Relaxed structures: R-3c Ni3C(10-14) on P-4m2 AlGaAs2(112) [zincblende (110)]

3 cells of Ni3C(10-14) on 2 of AlGaAs2(112), with [3-2-1-1] along [11-1]; the film is strained by +1.5% and −3.4% in the plane and +0.7% along its normal. The learned potential PET-MAD placed the film on the substrate, for up to three pairs of terminations. DFT then relaxed up to 6 Å on each side of the interface, with the rest of the substrate held and the rest of the film rigid, and the same atoms of each slab alone.

The strained slab of R-3c Ni3C(10-14) alone (30 C and 90 Ni atoms), relaxed in r2SCAN+rVV10:
120
Lattice="0 8.0066 0 -11.3021 0 0 0 0 25.6" pbc="T T F"
C -7.72 2.489 7.104
C -1.964 2.563 7.109
C -9.499 5.231 7.109
C -3.953 5.158 7.104
C -0.185 7.826 7.104
C -5.731 7.901 7.109
Ni -1.673 0.806 7.227
Ni -6.162 1.627 7.233
Ni -9.208 3.475 7.227
Ni -2.395 4.296 7.233
Ni -5.441 6.144 7.227
Ni -9.93 6.965 7.233
Ni -4.106 0.182 7.887
Ni -8.53 1.054 7.89
Ni -0.339 2.852 7.887
Ni -4.764 3.723 7.889
Ni -7.873 5.519 7.887
Ni -0.995 6.391 7.89
Ni -11.009 0.592 8.726
Ni -2.852 2.367 8.729
Ni -7.242 3.26 8.727
Ni -10.386 5.035 8.73
Ni -3.475 5.929 8.727
Ni -6.619 7.705 8.73
C -9.366 0.94 9.547
C -3.725 0.928 9.546
C -11.261 3.597 9.546
C -5.598 3.608 9.548
C -7.493 6.266 9.546
C -1.831 6.277 9.547
Ni -2.099 0.079 9.584
Ni -5.339 1.791 9.582
Ni -9.634 2.748 9.585
Ni -1.572 4.46 9.581
Ni -5.867 5.417 9.584
Ni -9.107 7.129 9.581
Ni -7.708 1.278 10.37
Ni -0.833 2.151 10.37
Ni -3.941 3.946 10.37
Ni -8.368 4.82 10.37
Ni -0.174 6.615 10.37
Ni -4.6 7.489 10.37
Ni -10.184 0.784 11.239
Ni -3.308 1.647 11.241
Ni -6.416 3.453 11.239
Ni -10.843 4.316 11.241
Ni -2.649 6.122 11.239
Ni -7.076 6.985 11.241
Ni -1.38 0.187 12.045
Ni -5.677 1.149 12.045
C -7.296 2.001 12.044
C -1.648 2.002 12.046
Ni -8.915 2.856 12.045
Ni -1.909 3.818 12.045
C -9.183 4.671 12.046
C -3.529 4.669 12.044
Ni -5.147 5.525 12.045
Ni -9.444 6.487 12.045
C -11.064 7.338 12.044
C -5.416 7.34 12.046
Ni -8.179 0.558 12.864
Ni -11.299 2.354 12.864
Ni -4.412 3.227 12.864
Ni -7.532 5.023 12.864
Ni -0.645 5.896 12.864
Ni -3.765 7.692 12.864
Ni -10.641 0.065 13.716
Ni -2.478 1.843 13.716
Ni -6.873 2.733 13.716
Ni -10.013 4.512 13.716
Ni -3.106 5.402 13.716
Ni -6.246 7.181 13.716
C -8.972 0.405 14.54
C -3.353 0.382 14.539
Ni -4.97 1.252 14.52
Ni -9.251 2.22 14.522
C -10.887 3.051 14.539
C -5.205 3.074 14.54
Ni -1.203 3.92 14.52
Ni -5.483 4.889 14.522
C -7.12 5.72 14.539
C -1.438 5.743 14.54
Ni -8.737 6.589 14.52
Ni -1.716 7.558 14.522
Ni -7.327 0.785 15.365
Ni -0.494 1.625 15.362
Ni -3.56 3.454 15.365
Ni -8.029 4.294 15.362
Ni -11.095 6.123 15.365
Ni -4.261 6.963 15.362
Ni -9.817 0.238 16.172
Ni -2.916 1.123 16.171
Ni -6.05 2.906 16.172
Ni -10.451 3.791 16.171
Ni -2.282 5.575 16.172
Ni -6.684 6.46 16.171
Ni -5.263 0.627 17.046
Ni -8.564 2.292 17.043
Ni -1.496 3.296 17.046
Ni -4.796 4.961 17.043
Ni -9.03 5.965 17.046
Ni -1.029 7.63 17.043
C -6.927 1.449 17.125
C -1.249 1.469 17.122
C -8.784 4.138 17.122
C -3.159 4.118 17.125
C -10.694 6.787 17.125
C -5.017 6.807 17.122
Ni -10.898 1.798 17.786
Ni -4.021 2.666 17.785
Ni -7.13 4.467 17.786
Ni -0.254 5.335 17.785
Ni -3.363 7.136 17.786
Ni -7.789 8.004 17.785
Ni -2.345 1.174 18.503
Ni -6.288 2.39 18.504
Ni -9.88 3.843 18.503
Ni -2.521 5.059 18.504
Ni -6.113 6.512 18.503
Ni -10.055 7.728 18.504
